Relaxed crystal structures

Dy4Ni2InGe4 (C2/m), relaxed in r2SCAN:
{"group": "C2/m", "cell": {"a": 15.425, "b": 4.216, "c": 7.008, "beta": 108.72}, "sites": [["Dy", "4i", 0.3445, 0, 0.0616], ["Dy", "4i", 0.4069, 0, 0.6077], ["Ni", "4i", 0.2154, 0, 0.6494], ["In", "2a", 0, 0, 0], ["Ge", "4i", 0.0645, 0, 0.6625], ["Ge", "4i", 0.2057, 0, 0.2773]]}

Ba4Ni3Ge20 (Pm-3n), relaxed in r2SCAN:
{"group": "Pm-3n", "cell": {"a": 10.626}, "sites": [["Ba", "2a", 0, 0, 0], ["Ba", "6d", 0.25, 0.5, 0], ["Ni", "6c", 0.25, 0, 0.5], ["Ge", "16i", 0.1832, 0.1832, 0.1832], ["Ge", "24k", 0, 0.3219, 0.125]]}

Y2NiGe3 (P6/mmm), relaxed in r2SCAN:
{"group": "P6/mmm", "cell": {"a": 8.154, "c": 4.084}, "sites": [["Y", "1a", 0, 0, 0], ["Y", "3f", 0.5, 0, 0], ["Ni", "2d", "1/3", "2/3", 0.5], ["Ge", "6m", 0.1734, 0.3468, 0.5]]}

Lu2NiGe3 (P6/mmm), relaxed in r2SCAN:
{"group": "P6/mmm", "cell": {"a": 8.078, "c": 3.942}, "sites": [["Lu", "1a", 0, 0, 0], ["Lu", "3f", 0.5, 0, 0], ["Ni", "2d", "1/3", "2/3", 0.5], ["Ge", "6m", 0.1731, 0.3462, 0.5]]}

CaLu3Ni2Ge6 (P6/mmm), relaxed in r2SCAN:
{"group": "P6/mmm", "cell": {"a": 8.119, "c": 4.019}, "sites": [["Ca", "1a", 0, 0, 0], ["Lu", "3f", 0.5, 0, 0], ["Ni", "2d", "1/3", "2/3", 0.5], ["Ge", "6m", 0.1743, 0.3486, 0.5]]}

NaLu3Ni2Ge6 (P6/mmm), relaxed in r2SCAN:
{"group": "P6/mmm", "cell": {"a": 8.096, "c": 4.033}, "sites": [["Na", "1a", 0, 0, 0], ["Lu", "3f", 0.5, 0, 0], ["Ni", "2d", "1/3", "2/3", 0.5], ["Ge", "6m", 0.1735, 0.347, 0.5]]}

Y4Ni2Ge3Si3 (P6/mmm), relaxed in r2SCAN:
{"group": "P6/mmm", "cell": {"a": 8.033, "c": 8.167}, "sites": [["Y", "2e", 0, 0, 0.244], ["Y", "6i", 0.5, 0, 0.2463], ["Ni", "2c", "1/3", "2/3", 0], ["Ni", "2d", "1/3", "2/3", 0.5], ["Si", "6l", 0.1717, 0.3434, 0], ["Ge", "6m", 0.1731, 0.3462, 0.5]]}

SrLu3Ni2Ge6 (P6/mmm), relaxed in r2SCAN:
{"group": "P6/mmm", "cell": {"a": 8.172, "c": 4.08}, "sites": [["Sr", "1a", 0, 0, 0], ["Lu", "3f", 0.5, 0, 0], ["Ni", "2d", "1/3", "2/3", 0.5], ["Ge", "6m", 0.1758, 0.3516, 0.5]]}

CaLuNiGe3 (Cmmm), relaxed in r2SCAN:
{"group": "Cmmm", "cell": {"a": 8.126, "b": 14.167, "c": 4.104}, "sites": [["Ca", "2a", 0, 0, 0], ["Ca", "2b", 0.5, 0, 0], ["Lu", "4e", 0.25, 0.25, 0], ["Ni", "4j", 0, 0.3294, 0.5], ["Ge", "4j", 0, 0.1721, 0.5], ["Ge", "8q", 0.2618, 0.0879, 0.5]]}

SrYNiGe3 (Cmmm), relaxed in r2SCAN:
{"group": "Cmmm", "cell": {"a": 8.276, "b": 14.388, "c": 4.309}, "sites": [["Sr", "2a", 0, 0, 0], ["Sr", "2b", 0.5, 0, 0], ["Y", "4e", 0.25, 0.25, 0], ["Ni", "4j", 0, 0.3304, 0.5], ["Ge", "4j", 0, 0.1747, 0.5], ["Ge", "8q", 0.2606, 0.0897, 0.5]]}

Ca3Lu5Ni4Ge12 (Pmmm), relaxed in r2SCAN:
{"group": "Pmmm", "cell": {"a": 8.121, "b": 14.125, "c": 4.056}, "sites": [["Ca", "1a", 0, 0, 0], ["Ca", "1f", 0.5, 0.5, 0], ["Ca", "1e", 0, 0.5, 0], ["Lu", "1b", 0.5, 0, 0], ["Lu", "4y", 0.2503, 0.2488, 0], ["Ni", "2n", 0, 0.3299, 0.5], ["Ni", "2p", 0.5, 0.1673, 0.5], ["Ge", "2n", 0, 0.1723, 0.5], ["Ge", "2p", 0.5, 0.326, 0.5], ["Ge", "4z", 0.2626, 0.0867, 0.5], ["Ge", "4z", 0.2397, 0.4117, 0.5]]}

CaTmNiGe3 (Cmmm), relaxed in r2SCAN:
{"group": "Cmmm", "cell": {"a": 8.134, "b": 14.184, "c": 4.12}, "sites": [["Ca", "2a", 0, 0, 0], ["Ca", "2b", 0.5, 0, 0], ["Tm", "4e", 0.25, 0.25, 0], ["Ni", "4j", 0, 0.3294, 0.5], ["Ge", "4j", 0, 0.172, 0.5], ["Ge", "8q", 0.2619, 0.0877, 0.5]]}

CaTmNiGe3 (P6/mmm), no spin, relaxed in r2SCAN:
{"group": "P6/mmm", "cell": {"a": 8.164, "c": 8.261}, "sites": [["Tm", "1a", 0, 0, 0], ["Tm", "3f", 0.5, 0, 0], ["Ca", "1b", 0, 0, 0.5], ["Ca", "3g", 0.5, 0, 0.5], ["Ni", "4h", "1/3", "2/3", 0.2233], ["Ge", "12o", 0.173, 0.346, 0.2408]]}

CaTmNiGe3 (P6/mmm), relaxed in r2SCAN:
{"group": "P6/mmm", "cell": {"a": 8.16, "c": 12.413}, "sites": [["Ca", "1a", 0, 0, 0], ["Ca", "3f", 0.5, 0, 0], ["Ca", "2e", 0, 0, 0.3358], ["Tm", "6i", 0.5, 0, 0.3359], ["Ni", "4h", "1/3", "2/3", 0.1823], ["Ni", "2d", "1/3", "2/3", 0.5], ["Ge", "12o", 0.1737, 0.3474, 0.1741], ["Ge", "6m", 0.1741, 0.3482, 0.5]]}

CaTmNiGe3 (Pmmn), relaxed in r2SCAN:
{"group": "Pmmn", "origin": 1, "cell": {"a": 4.202, "b": 4.004, "c": 13.823}, "sites": [["Ca", "2a", 0, 0, 0.8227], ["Tm", "2b", 0, 0.5, 0.5879], ["Ni", "2a", 0, 0, 0.0888], ["Ge", "2a", 0, 0, 0.2579], ["Ge", "2b", 0, 0.5, 0.3784], ["Ge", "2b", 0, 0.5, -0.0027]]}
